Relaxed crystal structures

BeGa2Te2 (I-4m2), relaxed in r2SCAN+rVV10:
{"group": "I-4m2", "cell": {"a": 3.914, "c": 15.979}, "sites": [["Be", "2a", 0, 0, 0], ["Ga", "4e", 0, 0, 0.2864], ["Te", "4f", 0, 0.5, 0.0882]]}

BeGa2Te2 (I41/amd), relaxed in r2SCAN+rVV10:
{"group": "I4_1/amd", "origin": 1, "cell": {"a": 4.229, "c": 28.609}, "sites": [["Be", "4a", 0, 0, 0], ["Te", "8e", 0, 0, 0.204], ["Ga", "8e", 0, 0, 0.3937]]}

BeGa2Te2 (I41/amd), relaxed in r2SCAN+rVV10:
{"group": "I4_1/amd", "origin": 1, "cell": {"a": 8.12, "c": 31.542}, "sites": [["Be", "4a", 0, 0, 0], ["Be", "4b", 0, 0, 0.5], ["Be", "8e", 0, 0, 0.2427], ["Te", "16h", 0, 0.2397, 0.047], ["Te", "16h", 0, 0.2605, 0.54], ["Ga", "32i", 0.2604, 0.1522, 0.0959]]}

BeGa2Te2 (R-3m), relaxed in r2SCAN+rVV10:
{"group": "R-3m", "cell": {"a": 4.108, "c": 52.867}, "sites": [["Ga", "6c", 0, 0, 0.024], ["Te", "6c", 0, 0, 0.382], ["Be", "6c", 0, 0, 0.4298], ["Te", "6c", 0, 0, 0.7764], ["Ga", "6c", 0, 0, 0.829]]}

BeGa2Te2 (Pnna), relaxed in r2SCAN+rVV10:
{"group": "Pnna", "cell": {"a": 15.936, "b": 5.678, "c": 5.721}, "sites": [["Be", "4c", 0.25, 0, 0.9813], ["Te", "4d", 0.8402, 0.25, 0.25], ["Te", "4d", 0.1658, 0.25, 0.25], ["Ga", "8e", 0.441, 0.4064, 0.0978]]}

BeGa2Te2 (P3m1), relaxed in r2SCAN+rVV10:
{"group": "P3m1", "cell": {"a": 4.039, "c": 9.079}, "sites": [["Ga", "1a", 0, 0, 0.015], ["Te", "1b", "1/3", "2/3", 0.2764], ["Be", "1a", 0, 0, 0.3661], ["Ga", "1a", 0, 0, 0.615], ["Te", "1c", "2/3", "1/3", 0.776]]}

BeGa2Te2 (P3m1), relaxed in r2SCAN+rVV10:
{"group": "P3m1", "cell": {"a": 4.034, "c": 143.271}, "sites": [["Be", "1a", 0, 0, 0], ["Be", "1b", "1/3", "2/3", 0.0224], ["Be", "1c", "2/3", "1/3", 0.045], ["Be", "1a", 0, 0, 0.0676], ["Be", "1b", "1/3", "2/3", 0.0902], ["Be", "1c", "2/3", "1/3", 0.1128], ["Be", "1a", 0, 0, 0.1354], ["Be", "1b", "1/3", "2/3", 0.158], ["Be", "1c", "2/3", "1/3", 0.1806], ["Be", "1a", 0, 0, 0.2032], ["Be", "1b", "1/3", "2/3", 0.2258], ["Be", "1c", "2/3", "1/3", 0.2484], ["Be", "1a", 0, 0, 0.271], ["Be", "1b", "1/3", "2/3", 0.2936], ["Be", "1c", "2/3", "1/3", 0.3162], ["Be", "1a", 0, 0, 0.3388], ["Te", "1b", "1/3", "2/3", 0.0053], ["Te", "1c", "2/3", "1/3", 0.0279], ["Te", "1a", 0, 0, 0.0505], ["Te", "1b", "1/3", "2/3", 0.0731], ["Te", "1c", "2/3", "1/3", 0.0957], ["Te", "1a", 0, 0, 0.1183], ["Te", "1b", "1/3", "2/3", 0.141], ["Te", "1c", "2/3", "1/3", 0.1636], ["Te", "1a", 0, 0, 0.1862], ["Te", "1b", "1/3", "2/3", 0.2088], ["Te", "1c", "2/3", "1/3", 0.2314], ["Te", "1a", 0, 0, 0.254], ["Te", "1b", "1/3", "2/3", 0.2766], ["Te", "1c", "2/3", "1/3", 0.2992], ["Te", "1a", 0, 0, 0.3218], ["Te", "1b", "1/3", "2/3", 0.3443], ["Ga", "1b", "1/3", "2/3", 0.3638], ["Ga", "1c", "2/3", "1/3", 0.3714], ["Ga", "1b", "1/3", "2/3", 0.3822], ["Ga", "1c", "2/3", "1/3", 0.3908], ["Ga", "1b", "1/3", "2/3", 0.4006], ["Ga", "1c", "2/3", "1/3", 0.4094], ["Ga", "1b", "1/3", "2/3", 0.4195], ["Ga", "1c", "2/3", "1/3", 0.4268], ["Ga", "1c", "2/3", "1/3", 0.4438], ["Te", "1a", 0, 0, 0.4527], ["Te", "1c", "2/3", "1/3", 0.4771], ["Ga", "1a", 0, 0, 0.486], ["Ga", "1a", 0, 0, 0.503], ["Te", "1c", "2/3", "1/3", 0.5119], ["Te", "1a", 0, 0, 0.5367], ["Ga", "1c", "2/3", "1/3", 0.5456], ["Ga", "1c", "2/3", "1/3", 0.5625], ["Te", "1a", 0, 0, 0.5714], ["Te", "1c", "2/3", "1/3", 0.5962], ["Ga", "1a", 0, 0, 0.6051], ["Ga", "1a", 0, 0, 0.6221], ["Te", "1c", "2/3", "1/3", 0.6309], ["Te", "1a", 0, 0, 0.6558], ["Ga", "1c", "2/3", "1/3", 0.6647], ["Ga", "1c", "2/3", "1/3", 0.6816], ["Te", "1a", 0, 0, 0.6905], ["Te", "1c", "2/3", "1/3", 0.7153], ["Ga", "1a", 0, 0, 0.7242], ["Ga", "1a", 0, 0, 0.7412], ["Te", "1c", "2/3", "1/3", 0.7501], ["Te", "1a", 0, 0, 0.7749], ["Ga", "1c", "2/3", "1/3", 0.7838], ["Ga", "1c", "2/3", "1/3", 0.8007], ["Te", "1a", 0, 0, 0.8096], ["Te", "1c", "2/3", "1/3", 0.8345], ["Ga", "1a", 0, 0, 0.8434], ["Ga", "1a", 0, 0, 0.8603], ["Te", "1c", "2/3", "1/3", 0.8692], ["Te", "1a", 0, 0, 0.8938], ["Ga", "1c", "2/3", "1/3", 0.9027], ["Ga", "1c", "2/3", "1/3", 0.92], ["Ga", "1a", 0, 0, 0.9282], ["Ga", "1c", "2/3", "1/3", 0.9381], ["Ga", "1a", 0, 0, 0.9472], ["Ga", "1c", "2/3", "1/3", 0.9567], ["Ga", "1a", 0, 0, 0.966], ["Ga", "1c", "2/3", "1/3", 0.9753], ["Ga", "1a", 0, 0, 0.984]]}

BeGa2Te2 (Cm), relaxed in r2SCAN+rVV10:
{"group": "Cm", "cell": {"a": 6.996, "b": 4.025, "c": 143.095, "beta": 91.2}, "sites": [["Be", "2a", 0, 0, 0], ["Be", "2a", 0.03, 0, 0.0677], ["Be", "2a", 0.0602, 0, 0.1356], ["Be", "2a", 0.0904, 0, 0.2035], ["Be", "2a", 0.1208, 0, 0.2714], ["Be", "2a", 0.1531, 0, 0.3393], ["Be", "2a", 0.3533, 0, 0.045], ["Be", "2a", 0.3835, 0, 0.1129], ["Be", "2a", 0.4137, 0, 0.1808], ["Be", "2a", 0.444, 0, 0.2487], ["Be", "2a", 0.4744, 0, 0.3167], ["Be", "2a", 0.6766, 0, 0.0224], ["Be", "2a", 0.7067, 0, 0.0903], ["Be", "2a", 0.7369, 0, 0.1582], ["Be", "2a", 0.7672, 0, 0.2261], ["Be", "2a", 0.7976, 0, 0.294], ["Ga", "2a", 0.0422, 0, 0.3997], ["Ga", "2a", 0.1119, 0, 0.4182], ["Ga", "2a", 0.3147, 0, 0.9563], ["Ga", "2a", 0.3221, 0, 0.9751], ["Ga", "2a", 0.4462, 0, 0.4848], ["Ga", "2a", 0.4535, 0, 0.5017], ["Ga", "2a", 0.4604, 0, 0.3703], ["Ga", "2a", 0.4978, 0, 0.6041], ["Ga", "2a", 0.505, 0, 0.621], ["Ga", "2a", 0.5491, 0, 0.7235], ["Ga", "2a", 0.5564, 0, 0.7404], ["Ga", "2a", 0.5809, 0, 0.3888], ["Ga", "2a", 0.6, 0, 0.8428], ["Ga", "2a", 0.6073, 0, 0.8597], ["Ga", "2a", 0.6365, 0, 0.9272], ["Ga", "2a", 0.6442, 0, 0.946], ["Ga", "2a", 0.7348, 0, 0.408], ["Ga", "2a", 0.7604, 0, 0.4424], ["Ga", "2a", 0.7803, 0, 0.3636], ["Ga", "2a", 0.7919, 0, 0.4255], ["Ga", "2a", 0.8057, 0, 0.5444], ["Ga", "2a", 0.8129, 0, 0.5614], ["Ga", "2a", 0.8572, 0, 0.6638], ["Ga", "2a", 0.8645, 0, 0.6807], ["Ga", "2a", 0.895, 0, 0.3815], ["Ga", "2a", 0.9084, 0, 0.7831], ["Ga", "2a", 0.9156, 0, 0.8001], ["Ga", "2a", 0.9589, 0, 0.9021], ["Ga", "2a", 0.9657, 0, 0.9191], ["Ga", "2a", 0.9732, 0, 0.9369], ["Ga", "2a", 0.9858, 0, 0.9659], ["Ga", "2a", 0.9932, 0, 0.984], ["Te", "2a", 0.0226, 0, 0.0506], ["Te", "2a", 0.0528, 0, 0.1185], ["Te", "2a", 0.0831, 0, 0.1864], ["Te", "2a", 0.1134, 0, 0.2543], ["Te", "2a", 0.1438, 0, 0.3223], ["Te", "2a", 0.3459, 0, 0.028], ["Te", "2a", 0.3761, 0, 0.0959], ["Te", "2a", 0.4063, 0, 0.1638], ["Te", "2a", 0.4327, 0, 0.4513], ["Te", "2a", 0.4366, 0, 0.2317], ["Te", "2a", 0.467, 0, 0.2996], ["Te", "2a", 0.4689, 0, 0.5355], ["Te", "2a", 0.4838, 0, 0.5703], ["Te", "2a", 0.5204, 0, 0.6549], ["Te", "2a", 0.5353, 0, 0.6897], ["Te", "2a", 0.5716, 0, 0.7742], ["Te", "2a", 0.5865, 0, 0.809], ["Te", "2a", 0.6221, 0, 0.8931], ["Te", "2a", 0.6692, 0, 0.0053], ["Te", "2a", 0.6994, 0, 0.0733], ["Te", "2a", 0.7296, 0, 0.1412], ["Te", "2a", 0.7598, 0, 0.2091], ["Te", "2a", 0.7754, 0, 0.4758], ["Te", "2a", 0.7902, 0, 0.277], ["Te", "2a", 0.7902, 0, 0.5106], ["Te", "2a", 0.822, 0, 0.3449], ["Te", "2a", 0.8269, 0, 0.5952], ["Te", "2a", 0.8418, 0, 0.63], ["Te", "2a", 0.8783, 0, 0.7146], ["Te", "2a", 0.8932, 0, 0.7493], ["Te", "2a", 0.9292, 0, 0.8339], ["Te", "2a", 0.944, 0, 0.8686]]}

BeGa2Te2 (Ibam), relaxed in r2SCAN+rVV10:
{"group": "Ibam", "cell": {"a": 6.486, "b": 12.796, "c": 6.262}, "sites": [["Be", "4a", 0, 0, 0.25], ["Te", "8j", 0.2089, 0.1095, 0], ["Ga", "8j", 0.1889, 0.3658, 0]]}

BeGa2Te2 (P-4m2), relaxed in r2SCAN+rVV10:
{"group": "P-4m2", "cell": {"a": 8.088, "c": 8.215}, "sites": [["Be", "1a", 0, 0, 0], ["Be", "1b", 0.5, 0.5, 0], ["Be", "2g", 0, 0.5, 0.9878], ["Te", "4j", 0.2437, 0, 0.1714], ["Te", "4k", 0.2456, 0.5, 0.1659], ["Ga", "8l", 0.1556, 0.2542, 0.3688]]}

Ga2Te (I41/amd), relaxed in r2SCAN+rVV10:
{"group": "I4_1/amd", "origin": 1, "cell": {"a": 4.394, "c": 17.304}, "sites": [["Te", "4a", 0, 0, 0], ["Ga", "8e", 0, 0, 0.3467]]}

BeGa2Te2 (I41/amd), relaxed in r2SCAN:
{"group": "I4_1/amd", "origin": 1, "cell": {"a": 8.156, "c": 31.699}, "sites": [["Be", "4a", 0, 0, 0], ["Be", "4b", 0, 0, 0.5], ["Be", "8e", 0, 0, 0.2428], ["Te", "16h", 0, 0.2394, 0.0468], ["Te", "16h", 0, 0.2608, 0.5399], ["Ga", "32i", 0.26, 0.1523, 0.0958]]}

BeGa2Te2 (P-3m1), relaxed in r2SCAN+rVV10:
{"group": "P-3m1", "cell": {"a": 4.074, "c": 69.465}, "sites": [["Be", "2c", 0, 0, 0.1016], ["Be", "2d", "1/3", "2/3", 0.0551], ["Be", "2d", "1/3", "2/3", 0.1944], ["Be", "2d", "1/3", "2/3", 0.852], ["Ga", "2c", 0, 0, 0.2498], ["Ga", "2c", 0, 0, 0.2879], ["Ga", "2c", 0, 0, 0.4219], ["Ga", "2c", 0, 0, 0.4568], ["Ga", "2d", "1/3", "2/3", 0.3005], ["Ga", "2d", "1/3", "2/3", 0.3357], ["Ga", "2d", "1/3", "2/3", 0.727], ["Ga", "2d", "1/3", "2/3", 0.9952], ["Te", "2c", 0, 0, 0.1368], ["Te", "2d", "1/3", "2/3", 0.0903], ["Te", "2d", "1/3", "2/3", 0.2297], ["Te", "2d", "1/3", "2/3", 0.4039], ["Te", "2d", "1/3", "2/3", 0.4749], ["Te", "2d", "1/3", "2/3", 0.6461], ["Te", "2d", "1/3", "2/3", 0.8167], ["Te", "2d", "1/3", "2/3", 0.9562]]}
